Relaxed structures from a DFT study of interstitial Co at the Lomer edge dislocation in Ge (Fd-3m)

They can include metastable forms and reference structures, such as a clean host or a free molecule. Learned potentials proposed many of the starting structures, and made any amorphous part.

The defect in the dipole's cell (CoGe560, charge +1, net moment 1.6 μB), relaxed in r2SCAN:
561
Lattice="19.962 -20.1924 -2.0262 19.9653 20.1924 1.9898 0 0 16.0607" pbc="T T T"
Ge 20.05 -18.034 -0.018
Ge 22.154 -16.592 -0.022
Ge 18.178 -16.541 -0.018
Ge 20.493 -12.268 -0.02
Ge 24.498 -12.277 -0.022
Ge 16.592 -12.209 -0.016
Ge 12.66 -12.085 -0.013
Ge 26.565 -10.855 -0.023
Ge 10.646 -10.764 -0.01
Ge 14.666 -10.764 -0.015
Ge 18.563 -10.791 -0.017
Ge 22.501 -10.819 -0.023
Ge 8.643 -6.776 -0.007
Ge 12.637 -6.774 -0.012
Ge 16.513 -6.609 -0.016
Ge 20.383 -6.488 -0.021
Ge 24.399 -6.444 -0.018
Ge 28.483 -6.318 0.033
Ge 32.685 -6.305 -0.03
Ge 10.64 -5.479 -0.009
Ge 6.779 -5.268 -0.007
Ge 14.503 -5.267 -0.012
Ge 18.348 -5.054 -0.018
Ge 22.316 -5.024 -0.019
Ge 34.838 -4.955 -0.03
Ge 26.357 -4.941 -0.01
Ge 30.65 -4.75 -0.039
Ge 9.395 -1.315 -0.009
Ge 11.887 -1.315 -0.008
Ge 5.636 -0.824 -0.003
Ge 15.645 -0.822 -0.016
Ge 1.608 -0.745 -0.002
Ge 19.678 -0.743 -0.018
Ge 23.72 -0.685 -0.021
Ge 37.498 -0.685 -0.035
Ge 27.821 -0.541 -0.026
Ge 33.412 -0.543 -0.03
Ge 19.685 -19.442 1.989
Ge 22.335 -15.159 1.987
Ge 18.363 -15.127 1.99
Ge 20.399 -13.694 1.987
Ge 24.423 -13.742 1.985
Ge 16.523 -13.579 1.992
Ge 10.643 -9.428 1.997
Ge 14.663 -9.424 1.992
Ge 18.562 -9.397 1.99
Ge 22.5 -9.367 1.985
Ge 26.566 -9.345 1.98
Ge 30.631 -9.346 1.972
Ge 8.629 -8.106 2.001
Ge 12.658 -8.105 1.996
Ge 16.59 -7.979 1.992
Ge 20.489 -7.915 1.987
Ge 24.497 -7.915 1.985
Ge 28.598 -7.85 2.001
Ge 10.64 -4.177 1.998
Ge 6.867 -3.907 2.001
Ge 14.414 -3.907 1.996
Ge 18.163 -3.637 1.988
Ge 22.143 -3.591 1.988
Ge 26.246 -3.478 1.991
Ge 34.954 -3.489 1.976
Ge 30.591 -3.226 1.97
Ge 8.868 -2.602 1.998
Ge 12.413 -2.603 2
Ge 5.19 -2.221 2.004
Ge 16.091 -2.218 1.993
Ge 20.04 -2.149 1.991
Ge 24.055 -2.098 1.991
Ge 37.151 -2.105 1.971
Ge 28.22 -1.962 1.976
Ge 32.984 -1.962 1.969
Ge 8.274 1.968 2.002
Ge 13.012 1.968 1.996
Ge 4.107 2.111 2.005
Ge 17.182 2.11 1.992
Ge 21.203 2.158 1.988
Ge 25.156 2.225 1.987
Ge 36.075 2.231 1.974
Ge 28.842 2.604 1.978
Ge 32.388 2.603 1.978
Ge 10.642 3.236 1.999
Ge 6.304 3.494 2.001
Ge 14.985 3.491 1.997
Ge 19.098 3.6 1.993
Ge 23.084 3.644 1.991
Ge 26.84 3.908 1.982
Ge 34.39 3.909 1.977
Ge 30.616 4.178 1.979
Ge 8.621 7.822 2
Ge 12.681 7.812 2
Ge 16.754 7.918 1.995
Ge 20.763 7.919 1.991
Ge 24.664 7.981 1.985
Ge 28.596 8.106 1.981
Ge 10.657 9.312 2
Ge 14.685 9.34 1.997
Ge 18.754 9.369 1.993
Ge 22.691 9.399 1.987
Ge 26.591 9.426 1.985
Ge 24.734 13.581 1.985
Ge 16.841 13.738 1.995
Ge 20.863 13.7 1.991
Ge 22.899 15.134 1.988
Ge 18.926 15.161 1.991
Ge 20.049 -18.035 3.997
Ge 22.153 -16.592 3.994
Ge 18.176 -16.544 3.995
Ge 20.494 -12.268 3.995
Ge 24.5 -12.273 3.99
Ge 16.592 -12.209 3.999
Ge 12.66 -12.085 4.002
Ge 10.646 -10.764 4.005
Ge 14.666 -10.764 4
Ge 18.564 -10.791 3.998
Ge 22.501 -10.818 3.992
Ge 26.568 -10.85 3.989
Ge 8.643 -6.775 4.008
Ge 12.639 -6.774 4.003
Ge 16.518 -6.608 4
Ge 20.393 -6.488 3.994
Ge 24.425 -6.447 3.992
Ge 28.558 -6.306 3.991
Ge 32.661 -6.305 3.985
Ge 10.641 -5.479 4.006
Ge 6.778 -5.269 4.008
Ge 14.506 -5.267 4.004
Ge 18.354 -5.054 3.997
Ge 22.333 -5.028 3.993
Ge 26.397 -4.953 3.99
Ge 34.819 -4.954 3.983
Ge 30.606 -4.775 3.979
Ge 9.395 -1.315 4.006
Ge 11.886 -1.315 4.007
Ge 5.635 -0.824 4.012
Ge 15.646 -0.822 4
Ge 1.606 -0.745 4.013
Ge 19.679 -0.743 3.998
Ge 23.719 -0.683 3.997
Ge 37.496 -0.689 3.98
Ge 33.399 -0.552 3.98
Ge 27.831 -0.549 3.991
Ge 7.863 0.553 4.01
Ge 13.419 0.553 4.003
Ge 3.761 0.694 4.013
Ge 17.524 0.694 4
Ge 21.565 0.754 3.998
Ge 25.603 0.827 3.994
Ge 35.624 0.833 3.979
Ge 29.369 1.315 3.985
Ge 31.863 1.314 3.986
Ge 10.645 4.772 4.006
Ge 6.436 4.956 4.01
Ge 14.856 4.952 4.005
Ge 18.916 5.034 3.999
Ge 22.897 5.06 3.997
Ge 26.748 5.269 3.989
Ge 34.477 5.27 3.984
Ge 30.613 5.48 3.986
Ge 8.593 6.305 4.008
Ge 12.699 6.299 4.008
Ge 16.826 6.451 4.003
Ge 20.858 6.492 3.999
Ge 24.736 6.61 3.993
Ge 28.615 6.775 3.99
Ge 32.612 6.777 3.985
Ge 14.691 10.846 4.003
Ge 18.757 10.821 4.001
Ge 22.692 10.793 3.995
Ge 26.589 10.766 3.992
Ge 24.663 12.211 3.993
Ge 16.758 12.272 4.002
Ge 20.764 12.273 3.997
Ge 12.682 12.368 4.004
Ge 19.103 16.595 3.999
Ge 23.083 16.551 3.996
Ge 21.207 18.04 3.995
Ge 19.684 -19.443 6.004
Ge 22.336 -15.157 6.001
Ge 18.363 -15.127 6.002
Ge 20.399 -13.694 6.001
Ge 24.425 -13.739 5.998
Ge 16.523 -13.579 6.007
Ge 10.643 -9.427 6.012
Ge 14.663 -9.424 6.007
Ge 18.563 -9.397 6.005
Ge 22.501 -9.366 5.999
Ge 26.568 -9.346 5.997
Ge 30.607 -9.333 5.994
Ge 8.629 -8.106 6.016
Ge 12.658 -8.105 6.011
Ge 16.59 -7.979 6.007
Ge 20.49 -7.916 6.002
Ge 24.501 -7.917 5.998
Ge 28.576 -7.829 5.995
Ge 10.641 -4.177 6.013
Ge 6.866 -3.908 6.016
Ge 14.416 -3.907 6.011
Ge 18.167 -3.638 6.003
Ge 22.152 -3.594 6
Ge 26.27 -3.489 5.996
Ge 34.951 -3.492 5.991
Ge 30.616 -3.236 5.994
Ge 8.868 -2.603 6.013
Ge 12.413 -2.603 6.015
Ge 5.189 -2.221 6.019
Ge 16.093 -2.219 6.008
Ge 20.046 -2.151 6.005
Ge 24.069 -2.105 6.001
Ge 37.148 -2.107 5.987
Ge 28.243 -1.967 5.997
Ge 32.983 -1.962 5.99
Ge 8.274 1.968 6.017
Ge 13.012 1.968 6.011
Ge 4.106 2.111 6.021
Ge 17.181 2.11 6.007
Ge 21.201 2.161 6.003
Ge 25.158 2.224 6
Ge 36.071 2.226 5.988
Ge 28.841 2.603 5.993
Ge 32.387 2.603 5.994
Ge 10.641 3.237 6.014
Ge 6.303 3.494 6.017
Ge 14.984 3.491 6.012
Ge 19.097 3.602 6.008
Ge 23.084 3.643 6.005
Ge 26.84 3.908 5.997
Ge 34.39 3.908 5.992
Ge 30.614 4.177 5.994
Ge 8.621 7.827 6.013
Ge 12.674 7.824 6.012
Ge 16.753 7.919 6.01
Ge 20.763 7.919 6.006
Ge 24.664 7.981 6
Ge 28.596 8.106 5.997
Ge 10.648 9.334 6.015
Ge 14.684 9.343 6.011
Ge 18.753 9.369 6.009
Ge 22.691 9.399 6.002
Ge 26.591 9.426 6
Ge 24.732 13.582 6
Ge 16.829 13.741 6.009
Ge 20.858 13.701 6.006
Ge 22.896 15.134 6.003
Ge 18.919 15.161 6.006
Ge 20.05 -18.034 8.011
Ge 22.154 -16.592 8.007
Ge 18.178 -16.541 8.008
Ge 20.493 -12.269 8.009
Ge 24.5 -12.273 8.006
Ge 16.592 -12.209 8.014
Ge 12.66 -12.085 8.016
Ge 10.646 -10.764 8.02
Ge 14.666 -10.764 8.015
Ge 18.564 -10.791 8.012
Ge 22.501 -10.819 8.006
Ge 26.568 -10.849 8.004
Ge 8.643 -6.775 8.023
Ge 12.639 -6.774 8.018
Ge 16.518 -6.609 8.014
Ge 20.393 -6.488 8.008
Ge 24.425 -6.447 8.003
Ge 28.558 -6.306 7.999
Ge 32.661 -6.305 8.001
Ge 10.641 -5.479 8.021
Ge 6.778 -5.269 8.023
Ge 14.506 -5.267 8.019
Ge 18.354 -5.055 8.012
Ge 22.333 -5.028 8.008
Ge 26.397 -4.952 8.004
Ge 34.819 -4.954 7.999
Ge 30.606 -4.774 8.009
Ge 9.395 -1.315 8.021
Ge 11.886 -1.315 8.022
Ge 5.635 -0.825 8.027
Ge 15.646 -0.822 8.014
Ge 1.606 -0.746 8.028
Ge 19.679 -0.743 8.01
Ge 23.719 -0.683 8.004
Ge 37.495 -0.689 7.994
Ge 33.398 -0.552 8
Ge 27.831 -0.549 8.004
Ge 7.863 0.552 8.024
Ge 13.419 0.552 8.018
Ge 3.761 0.693 8.028
Ge 17.525 0.693 8.014
Ge 21.565 0.754 8.009
Ge 25.603 0.827 8.008
Ge 35.624 0.832 7.996
Ge 29.369 1.315 8.001
Ge 31.863 1.314 8.002
Ge 10.645 4.774 8.021
Ge 6.437 4.958 8.024
Ge 14.854 4.955 8.018
Ge 18.916 5.034 8.015
Ge 22.897 5.059 8.011
Ge 26.748 5.269 8.004
Ge 34.477 5.27 7.999
Ge 30.614 5.479 8.001
Ge 8.594 6.309 8.022
Ge 12.696 6.306 8.02
Ge 16.826 6.452 8.018
Ge 20.858 6.492 8.014
Ge 24.736 6.61 8.008
Ge 28.616 6.775 8.005
Ge 32.612 6.777 7.999
Ge 14.684 10.849 8.018
Ge 18.753 10.822 8.016
Ge 22.69 10.793 8.01
Ge 26.588 10.766 8.007
Ge 24.662 12.211 8.008
Ge 16.752 12.274 8.016
Ge 20.762 12.273 8.012
Ge 12.67 12.367 8.019
Ge 19.101 16.595 8.014
Ge 23.082 16.551 8.011
Ge 21.205 18.039 8.01
Ge 19.687 -19.441 10.019
Ge 22.335 -15.159 10.015
Ge 18.363 -15.127 10.018
Ge 20.399 -13.695 10.016
Ge 24.423 -13.742 10.011
Ge 16.523 -13.579 10.022
Ge 10.643 -9.428 10.027
Ge 14.663 -9.425 10.022
Ge 18.562 -9.397 10.02
Ge 22.499 -9.368 10.013
Ge 26.566 -9.345 10.014
Ge 30.63 -9.346 10.017
Ge 8.629 -8.106 10.031
Ge 12.658 -8.105 10.026
Ge 16.59 -7.979 10.022
Ge 20.489 -7.916 10.017
Ge 24.497 -7.916 10.01
Ge 28.598 -7.848 9.991
Ge 10.64 -4.177 10.028
Ge 6.867 -3.908 10.031
Ge 14.414 -3.907 10.025
Ge 18.163 -3.638 10.017
Ge 22.143 -3.591 10.012
Ge 26.247 -3.478 10.002
Ge 34.955 -3.49 10.006
Ge 30.592 -3.225 10.018
Ge 8.868 -2.603 10.028
Ge 12.413 -2.603 10.03
Ge 5.19 -2.221 10.034
Ge 16.091 -2.218 10.022
Ge 20.041 -2.149 10.019
Ge 24.056 -2.098 10.01
Ge 37.151 -2.106 10.003
Ge 28.221 -1.961 10.019
Ge 32.985 -1.961 10.012
Ge 8.274 1.968 10.031
Ge 13.012 1.968 10.025
Ge 4.107 2.111 10.035
Ge 17.182 2.11 10.021
Ge 21.203 2.159 10.017
Ge 25.157 2.225 10.013
Ge 36.075 2.231 10.001
Ge 28.842 2.604 10.008
Ge 32.388 2.603 10.01
Ge 10.642 3.237 10.027
Ge 6.304 3.494 10.03
Ge 14.985 3.491 10.024
Ge 19.098 3.6 10.023
Ge 23.084 3.643 10.019
Ge 26.84 3.908 10.012
Ge 34.39 3.909 10.006
Ge 30.616 4.178 10.009
Ge 8.621 7.827 10.031
Ge 12.674 7.824 10.027
Ge 16.753 7.919 10.024
Ge 20.763 7.919 10.02
Ge 24.664 7.981 10.015
Ge 28.596 8.106 10.011
Ge 10.647 9.334 10.026
Ge 14.684 9.344 10.025
Ge 18.753 9.369 10.023
Ge 22.691 9.399 10.017
Ge 26.591 9.426 10.015
Ge 24.732 13.581 10.015
Ge 16.829 13.741 10.024
Ge 20.858 13.701 10.021
Ge 22.896 15.134 10.018
Ge 18.918 15.161 10.021
Ge 20.051 -18.034 12.026
Ge 22.154 -16.591 12.023
Ge 18.179 -16.54 12.026
Ge 20.493 -12.269 12.025
Ge 24.498 -12.277 12.019
Ge 16.592 -12.209 12.029
Ge 12.66 -12.085 12.032
Ge 26.565 -10.855 12.016
Ge 10.646 -10.764 12.036
Ge 14.666 -10.764 12.03
Ge 18.563 -10.791 12.028
Ge 22.501 -10.819 12.021
Ge 8.643 -6.776 12.038
Ge 12.638 -6.775 12.033
Ge 16.513 -6.609 12.03
Ge 20.383 -6.489 12.023
Ge 24.399 -6.444 12.012
Ge 28.485 -6.314 11.957
Ge 32.685 -6.305 12.016
Ge 10.64 -5.479 12.036
Ge 6.779 -5.269 12.038
Ge 14.504 -5.267 12.034
Ge 18.348 -5.054 12.026
Ge 22.316 -5.024 12.021
Ge 34.838 -4.955 12.012
Ge 26.357 -4.941 12.004
Ge 30.65 -4.75 12.029
Ge 9.395 -1.315 12.036
Ge 11.887 -1.315 12.037
Ge 5.636 -0.824 12.042
Ge 15.645 -0.822 12.029
Ge 1.608 -0.745 12.043
Ge 19.678 -0.743 12.026
Ge 23.72 -0.685 12.021
Ge 37.498 -0.685 12.009
Ge 27.822 -0.541 12.022
Ge 33.413 -0.543 12.011
Ge 7.864 0.553 12.039
Ge 13.419 0.553 12.033
Ge 3.762 0.694 12.043
Ge 17.524 0.694 12.029
Ge 21.565 0.752 12.026
Ge 25.598 0.832 12.023
Ge 35.631 0.842 12.009
Ge 29.37 1.315 12.016
Ge 31.865 1.314 12.018
Ge 10.645 4.772 12.035
Ge 6.436 4.956 12.038
Ge 14.856 4.951 12.031
Ge 18.917 5.034 12.029
Ge 22.897 5.059 12.025
Ge 26.748 5.269 12.019
Ge 34.478 5.271 12.014
Ge 30.614 5.48 12.016
Ge 8.593 6.305 12.036
Ge 12.699 6.299 12.031
Ge 16.826 6.451 12.032
Ge 20.858 6.492 12.029
Ge 24.736 6.61 12.023
Ge 28.615 6.775 12.02
Ge 32.612 6.777 12.014
Ge 14.691 10.846 12.034
Ge 18.757 10.82 12.03
Ge 22.692 10.793 12.025
Ge 26.589 10.765 12.022
Ge 24.663 12.211 12.023
Ge 16.758 12.272 12.031
Ge 20.764 12.273 12.027
Ge 12.683 12.368 12.034
Ge 19.103 16.595 12.029
Ge 23.083 16.551 12.026
Ge 21.207 18.039 12.026
Ge 19.688 -19.441 14.034
Ge 22.335 -15.159 14.032
Ge 18.363 -15.126 14.035
Ge 20.399 -13.694 14.033
Ge 24.424 -13.741 14.029
Ge 16.523 -13.579 14.038
Ge 10.642 -9.428 14.043
Ge 14.662 -9.425 14.038
Ge 18.56 -9.398 14.036
Ge 22.494 -9.367 14.029
Ge 26.524 -9.353 14.027
Ge 30.62 -9.374 14.025
Ge 8.629 -8.106 14.046
Ge 12.657 -8.105 14.041
Ge 16.588 -7.979 14.038
Ge 20.484 -7.915 14.033
Ge 24.479 -7.899 14.028
Ge 28.563 -7.931 14.025
Co 29.497 -5.706 14.026
Ge 10.641 -4.177 14.044
Ge 6.868 -3.908 14.046
Ge 14.415 -3.907 14.041
Ge 18.163 -3.638 14.033
Ge 22.144 -3.593 14.03
Ge 26.259 -3.492 14.027
Ge 34.972 -3.496 14.022
Ge 30.619 -3.171 14.026
Ge 8.869 -2.602 14.044
Ge 12.413 -2.603 14.045
Ge 5.192 -2.22 14.049
Ge 16.091 -2.218 14.038
Ge 20.041 -2.149 14.035
Ge 24.06 -2.102 14.031
Ge 37.159 -2.102 14.017
Ge 28.226 -1.957 14.028
Ge 33.024 -1.951 14.021
Ge 8.275 1.968 14.047
Ge 13.012 1.968 14.04
Ge 17.181 2.11 14.037
Ge 21.202 2.159 14.033
Ge 25.155 2.227 14.03
Ge 36.077 2.232 14.019
Ge 28.843 2.604 14.023
Ge 32.389 2.605 14.024
Ge 10.642 3.237 14.043
Ge 6.304 3.494 14.046
Ge 14.984 3.491 14.04
Ge 19.098 3.601 14.038
Ge 23.082 3.644 14.035
Ge 26.839 3.908 14.027
Ge 34.391 3.91 14.022
Ge 30.615 4.179 14.024
Ge 8.621 7.821 14.044
Ge 12.681 7.812 14.039
Ge 16.754 7.918 14.04
Ge 20.764 7.918 14.036
Ge 24.664 7.981 14.03
Ge 28.596 8.106 14.027
Ge 10.657 9.312 14.041
Ge 14.685 9.34 14.04
Ge 18.754 9.368 14.038
Ge 22.691 9.399 14.032
Ge 26.591 9.425 14.03
Ge 24.734 13.581 14.031
Ge 16.841 13.737 14.039
Ge 20.863 13.7 14.036
Ge 22.899 15.134 14.034
Ge 18.926 15.161 14.036
Ge 4.108 2.111 14.05
Ge 13.419 0.553 16.048
Ge 17.524 0.694 16.045
Ge 21.566 0.752 16.041
Ge 25.598 0.833 16.039
Ge 35.631 0.842 16.027
Ge 29.37 1.315 16.031
Ge 31.864 1.314 16.03
Ge 14.857 4.951 16.049
Ge 18.917 5.033 16.045
Ge 22.897 5.059 16.042
Ge 26.748 5.269 16.034
Ge 34.478 5.271 16.03
Ge 30.614 5.48 16.032
Ge 12.7 6.298 16.05
Ge 16.826 6.451 16.048
Ge 20.858 6.492 16.045
Ge 24.736 6.61 16.038
Ge 28.615 6.775 16.035
Ge 32.612 6.777 16.03
Ge 14.688 10.844 16.049
Ge 18.756 10.82 16.046
Ge 22.691 10.793 16.04
Ge 26.588 10.765 16.037
Ge 24.663 12.211 16.038
Ge 16.756 12.272 16.047
Ge 20.763 12.273 16.043
Ge 12.671 12.361 16.05
Ge 19.108 16.595 16.044
Ge 23.085 16.551 16.042
Ge 21.21 18.04 16.041
Ge 7.864 0.553 16.055
Ge 3.763 0.694 16.058
Ge 10.646 4.771 16.051
Ge 6.436 4.956 16.054
Ge 8.594 6.304 16.052
